Relaxed crystal structures

CuNbN2 (R-3m), relaxed in HSE06:
{"group": "R-3m", "cell": {"a": 3.134, "c": 17.38}, "sites": [["Cu", "3a", 0, 0, 0], ["Nb", "3b", 0, 0, 0.5], ["N", "6c", 0, 0, 0.1067]]}

Mg2NbN3 (C2/c), relaxed in r2SCAN:
{"group": "C2/c", "cell": {"a": 5.375, "b": 9.208, "c": 5.345, "beta": 110.29}, "sites": [["Nb", "4e", 0, 0.0845, 0.25], ["Mg", "4e", 0, 0.416, 0.25], ["Mg", "4e", 0, 0.7463, 0.25], ["N", "4d", 0.25, 0.25, 0.5], ["N", "8f", 0.2688, 0.5759, 0.4957]]}

ZrNbN3 (R-3), relaxed in r2SCAN:
{"group": "R-3", "cell": {"a": 5.4, "c": 14.552}, "sites": [["Zr", "6c", 0, 0, 0.3593], ["Nb", "6c", 0, 0, 0.1401], ["N", "18f", 0.315, 0.0223, 0.2492]]}

TiNbN3 (R-3), relaxed in r2SCAN:
{"group": "R-3", "cell": {"a": 5.2, "c": 14.162}, "sites": [["Ti", "6c", 0, 0, 0.3546], ["Nb", "6c", 0, 0, 0.1384], ["N", "18f", 0.3083, -0.0015, 0.2509]]}

ZrNbN3 (R3c), relaxed in r2SCAN:
{"group": "R3c", "cell": {"a": 5.415, "c": 14.461}, "sites": [["Zr", "6a", 0, 0, 0.283], ["Nb", "6a", 0, 0, 0.0034], ["N", "18b", 0.0437, 0.35, 0.0596]]}

ThNbN3 (R3c), relaxed in r2SCAN:
{"group": "R3c", "cell": {"a": 5.737, "c": 14.115}, "sites": [["Th", "6a", 0, 0, 0.272], ["Nb", "6a", 0, 0, 0.0118], ["N", "18b", 0.0865, 0.3419, 0.0739]]}

Th2NbVN6 (R3), relaxed in r2SCAN:
{"group": "R3", "cell": {"a": 5.64, "c": 13.759}, "sites": [["Th", "3a", 0, 0, 0.272], ["Th", "3a", 0, 0, 0.7685], ["Nb", "3a", 0, 0, 0.0142], ["V", "3a", 0, 0, 0.5174], ["N", "9b", 0.095, 0.3451, 0.0782], ["N", "9b", 0.6738, 0.9081, 0.5762]]}

La2NbReN6 (R3), relaxed in r2SCAN:
{"group": "R3", "cell": {"a": 5.717, "c": 13.946}, "sites": [["La", "3a", 0, 0, 0.266], ["La", "3a", 0, 0, 0.7623], ["Nb", "3a", 0, 0, 0.0161], ["Re", "3a", 0, 0, 0.5153], ["N", "9b", 0.1154, 0.343, 0.0787], ["N", "9b", 0.6753, 0.8896, 0.5751]]}

Y2NbReN6 (R3), relaxed in r2SCAN:
{"group": "R3", "cell": {"a": 5.579, "c": 13.844}, "sites": [["Y", "3a", 0, 0, 0.278], ["Y", "3a", 0, 0, 0.7712], ["Nb", "3a", 0, 0, 0.0145], ["Re", "3a", 0, 0, 0.5142], ["N", "9b", 0.0836, 0.3465, 0.0742], ["N", "9b", 0.6739, 0.9199, 0.5719]]}

Mg2NbN3 (Cmcm), relaxed in r2SCAN:
{"group": "Cmcm", "cell": {"a": 10.584, "b": 6.389, "c": 4.347}, "sites": [["Mg", "8g", 0.171, 0.6593, 0.25], ["Nb", "4c", 0, 0.1745, 0.25], ["N", "8g", 0.1558, 0.3285, 0.25], ["N", "4c", 0, 0.854, 0.25]]}

Y2NbReN6 (Pc), relaxed in r2SCAN:
{"group": "Pn", "cell": {"a": 5.545, "b": 5.761, "c": 7.672, "beta": 90.25}, "sites": [["Y", "2a", 0.997, 0.8108, 0.258], ["Y", "2a", 0.0085, 0.6799, 0.7537], ["Nb", "2a", 0.5294, 0.7622, 0.0169], ["Re", "2a", 0.5316, 0.764, 0.5004], ["N", "2a", 0.0718, 0.2227, 0.2478], ["N", "2a", 0.8878, 0.2864, 0.7655], ["N", "2a", 0.6839, 0.0571, 0.0538], ["N", "2a", 0.2791, 0.438, 0.9594], ["N", "2a", 0.6713, 0.0422, 0.454], ["N", "2a", 0.2912, 0.4434, 0.5574]]}

Y2NbReN6 (P21), relaxed in r2SCAN:
{"group": "P2_1", "cell": {"a": 5.497, "b": 5.777, "c": 7.71, "beta": 90.28}, "sites": [["Y", "2a", 0.7485, 0.08, -0.0013], ["Y", "2a", 0.7609, 0.9558, 0.4954], ["Nb", "2a", 0.2444, 0.0432, 0.7593], ["Re", "2a", 0.2522, 0.0464, 0.2524], ["N", "2a", 0.8433, 0.4709, 0.9927], ["N", "2a", 0.6543, 0.5247, 0.5099], ["N", "2a", 0.45, 0.3089, 0.8001], ["N", "2a", 0.0416, 0.6902, 0.7067], ["N", "2a", 0.4355, 0.2965, 0.1973], ["N", "2a", 0.0514, 0.6981, 0.3021]]}
